Relaxed surfaces of In2NiLi (Fm-3m)

Miller indices refer to the conventional cell with roughly a = 6.3 Å. A slab's termination, or an adsorbate's site, needn't be the most stable one. Unless it was free, the lattice is the bulk crystal's, which may come from another functional.

A (110) slab (14 In, 7 Li and 7 Ni atoms), relaxed in r2SCAN+rVV10:
28
Lattice="4.4733 0 0 0 6.3263 0 0 0 27.76" pbc="T T F"
Li 0 3.163 6.177
In 2.237 1.558 7.073
In 2.237 4.768 7.073
Ni 0 0 7.32
In 0 1.662 9.286
In 0 4.665 9.286
Li 2.237 0 9.399
Ni 2.237 3.163 9.555
In 2.237 1.561 11.647
Li 0 3.163 11.591
In 2.237 4.765 11.647
Ni 0 0 11.65
Li 2.237 0 13.88
In 0 1.592 13.88
Ni 2.237 3.163 13.88
In 0 4.735 13.88
Ni 0 0 16.11
In 2.237 1.561 16.113
In 2.237 4.765 16.113
Li 0 3.163 16.169
Ni 2.237 3.163 18.205
Li 2.237 0 18.361
In 0 1.662 18.474
In 0 4.665 18.474
Ni 0 0 20.44
In 2.237 1.558 20.687
In 2.237 4.768 20.687
Li 0 3.163 21.583

A (111) slab (16 In, 8 Li and 8 Ni atoms), relaxed in r2SCAN+rVV10:
32
Lattice="4.4733 0 0 0 7.7481 0 0 0 28.9499" pbc="T T F"
Li 0 2.619 7.045
In 0 5.272 8.041
In 2.237 1.194 8.081
Ni 2.237 3.833 9.035
Ni 0 0.029 9.127
In 2.237 6.436 9.73
In 0 2.59 9.868
Li 2.237 1.253 10.836
Li 0 5.202 10.827
In 2.237 3.878 11.7
In 0 0.002 11.759
Ni 0 2.598 12.683
Ni 2.237 6.441 12.672
In 2.237 1.285 13.555
In 0 5.17 13.553
Li 2.237 3.876 14.44
Li 0 7.746 14.51
In 0 2.589 15.394
In 2.237 6.452 15.397
Ni 2.237 1.276 16.267
Ni 0 5.181 16.278
In 2.237 3.872 17.191
In 0 7.744 17.25
Li 0 2.621 18.114
Li 2.237 6.42 18.123
In 2.237 1.284 19.082
In 0 5.186 19.22
Ni 2.237 3.845 19.823
Ni 0 0.041 19.915
In 0 2.68 20.868
In 2.237 6.35 20.908
Li 2.237 1.255 21.905

A (331) slab (32 In, 16 Li and 16 Ni atoms), relaxed in r2SCAN+rVV10:
64
Lattice="8.9467 0 0 2.2367 9.7494 0 0 0 25.9508" pbc="T T F"
Li 4.472 3.086 7.068
In 2.164 1.485 7.523
In 6.777 1.472 7.519
Li 6.7 6.418 7.634
Li 2.243 6.473 7.689
Ni 4.475 0.052 8.106
Ni 2.233 9.716 8.148
In 4.487 8.244 8.196
In 8.932 8.218 8.205
In 8.945 5.132 8.863
In 4.475 5.208 8.951
Ni 2.269 3.629 9.357
Ni 6.675 3.628 9.369
In 8.943 2.167 9.535
In 4.472 2.088 9.711
Li 2.189 0.514 10.109
Li 6.754 0.514 10.106
In 2.236 8.608 10.424
In 6.711 8.644 10.386
In 2.224 5.684 11.036
In 6.721 5.69 11.031
Ni 4.482 7.188 10.951
Ni 8.936 7.205 10.973
Li 4.474 4.143 11.514
Li 8.943 4.114 11.47
In 2.231 2.575 11.866
In 6.713 2.575 11.881
Ni 8.949 1.064 12.246
Ni 4.468 1.052 12.296
In 4.465 9.28 12.597
In 8.953 9.303 12.604
Li 2.229 7.679 12.995
Li 6.717 7.714 12.956
In 8.94 6.091 13.346
In 4.482 6.114 13.353
Ni 2.242 4.592 13.655
Ni 6.708 4.58 13.704
In 4.479 3.07 14.084
In 8.943 3.07 14.069
Li 2.236 1.501 14.436
Li 6.713 1.53 14.481
In 2.226 9.703 14.92
In 6.722 9.71 14.915
Ni 4.465 8.206 15
Ni 8.957 8.189 14.977
In 6.711 6.786 15.527
In 2.236 6.75 15.565
Li 4.521 5.13 15.842
Li 8.903 5.13 15.845
In 2.238 3.557 16.24
In 6.714 3.477 16.415
Ni 4.441 2.015 16.593
Ni 8.981 2.017 16.582
In 2.235 0.437 16.999
In 6.712 0.513 17.088
In 8.961 7.176 17.746
Ni 2.235 5.593 17.845
Ni 6.714 5.678 17.803
In 4.46 7.149 17.754
Li 6.704 8.921 18.262
Li 2.247 8.976 18.317
In 4.546 4.159 18.427
In 8.88 4.173 18.432
Li 2.238 2.558 18.882

A (210) slab (32 In, 16 Li and 16 Ni atoms), relaxed in r2SCAN+rVV10:
64
Lattice="6.3263 0 0 0 14.146 0 0 0 25.6568" pbc="T T F"
Li 3.163 13.426 6.633
In 1.67 1.721 7.256
In 4.656 1.721 7.256
Li 0 7.135 7.595
Li 3.163 9.479 8.045
Ni 0 14.049 8.143
In 1.556 4.723 8.337
In 4.77 4.723 8.337
Ni 3.163 6.7 8.273
In 1.598 11.942 8.573
In 4.728 11.942 8.573
Li 0 2.626 9.296
Ni 3.163 2.755 9.383
Ni 0 9.972 9.486
In 1.566 7.861 9.86
In 4.76 7.861 9.86
In 1.656 0.567 10.059
In 4.67 0.567 10.059
Li 3.163 5.595 10.512
Ni 0 5.615 10.673
Li 0 12.651 10.789
Ni 3.163 12.749 11.019
In 1.564 3.511 11.358
In 4.762 3.511 11.358
In 1.671 10.581 11.371
In 4.655 10.581 11.371
Li 0 8.499 12.078
Ni 0 1.421 12.197
Li 3.163 1.399 12.183
Ni 3.163 8.489 12.169
In 1.623 6.363 12.678
In 4.703 6.363 12.678
In 1.54 13.441 12.979
In 4.786 13.441 12.979
Ni 3.163 4.238 13.459
Li 0 4.259 13.474
Ni 0 11.315 13.488
Li 3.163 11.305 13.579
In 1.599 2.147 14.299
In 4.727 2.147 14.299
In 1.492 9.223 14.286
In 4.835 9.223 14.286
Ni 0 7.056 14.638
Li 3.163 7.153 14.868
Ni 3.163 0.043 14.983
Li 0 0.064 15.145
In 1.507 5.092 15.597
In 4.82 5.092 15.597
In 1.597 11.944 15.797
In 4.729 11.944 15.797
Ni 3.163 9.832 16.171
Ni 0 2.903 16.274
Li 3.163 3.032 16.36
In 1.565 7.863 17.084
In 4.761 7.863 17.084
In 1.607 0.935 17.32
In 4.719 0.935 17.32
Ni 0 13.105 17.384
Ni 3.163 5.755 17.514
Li 0 10.325 17.612
Li 3.163 12.67 18.061
In 1.493 3.938 18.401
In 4.833 3.938 18.401
Li 0 6.378 19.024

A (100) slab (40 In, 20 Li and 20 Ni atoms), relaxed in r2SCAN+rVV10:
80
Lattice="6.3263 0 0 0 12.6525 0 0 0 30.1557" pbc="T T F"
Li 5.208 2.259 7.448
Li 4.265 5.422 7.448
Li 5.208 8.585 7.448
Li 4.265 11.749 7.448
In 1.99 1.348 7.46
In 1.158 4.511 7.46
In 1.99 7.674 7.46
In 1.158 10.837 7.46
Ni 0.098 0.108 8.856
Ni 3.049 3.271 8.856
Ni 0.098 6.434 8.856
Ni 3.049 9.598 8.856
In 4.351 1.26 9.941
In 5.122 4.424 9.941
In 4.351 7.587 9.941
In 5.122 10.75 9.941
In 1.227 1.992 10.286
In 1.92 5.155 10.286
In 1.227 8.318 10.286
In 1.92 11.481 10.286
Li 6.178 0.074 11.714
Li 3.296 3.237 11.714
Li 6.178 6.4 11.714
Li 3.296 9.563 11.714
Ni 3.161 0.248 12.071
Ni 6.313 3.411 12.071
Ni 3.161 6.574 12.071
Ni 6.313 9.737 12.071
In 1.542 1.78 13.443
In 1.605 4.943 13.443
In 1.542 8.106 13.443
In 1.605 11.27 13.443
In 4.762 1.759 13.473
In 4.712 4.922 13.473
In 4.762 8.086 13.473
In 4.712 11.249 13.473
Ni 0.007 0.162 15.057
Li 3.131 0.227 15.057
Ni 3.14 3.326 15.057
Li 0.017 3.39 15.057
Ni 0.007 6.489 15.057
Li 3.131 6.553 15.057
Li 0.017 9.716 15.057
Ni 3.14 9.652 15.057
In 4.762 1.759 16.641
In 4.712 4.922 16.641
In 4.762 8.086 16.641
In 4.712 11.249 16.641
In 1.542 1.78 16.671
In 1.605 4.943 16.671
In 1.542 8.106 16.671
In 1.605 11.27 16.671
Ni 3.161 0.248 18.042
Ni 6.313 3.411 18.042
Ni 3.161 6.574 18.042
Ni 6.313 9.737 18.042
Li 6.178 0.074 18.399
Li 3.296 3.237 18.399
Li 6.178 6.4 18.399
Li 3.296 9.563 18.399
In 1.227 1.992 19.828
In 1.92 5.155 19.828
In 1.227 8.318 19.828
In 1.92 11.481 19.828
In 4.351 1.26 20.173
In 5.122 4.424 20.173
In 4.351 7.587 20.173
In 5.122 10.75 20.173
Ni 0.098 0.108 21.257
Ni 3.049 3.271 21.257
Ni 0.098 6.434 21.257
Ni 3.049 9.598 21.257
In 1.99 1.348 22.654
Li 5.208 2.259 22.666
In 1.158 4.511 22.654
Li 4.265 5.422 22.666
In 1.99 7.674 22.654
Li 5.208 8.585 22.666
In 1.158 10.837 22.654
Li 4.265 11.749 22.666
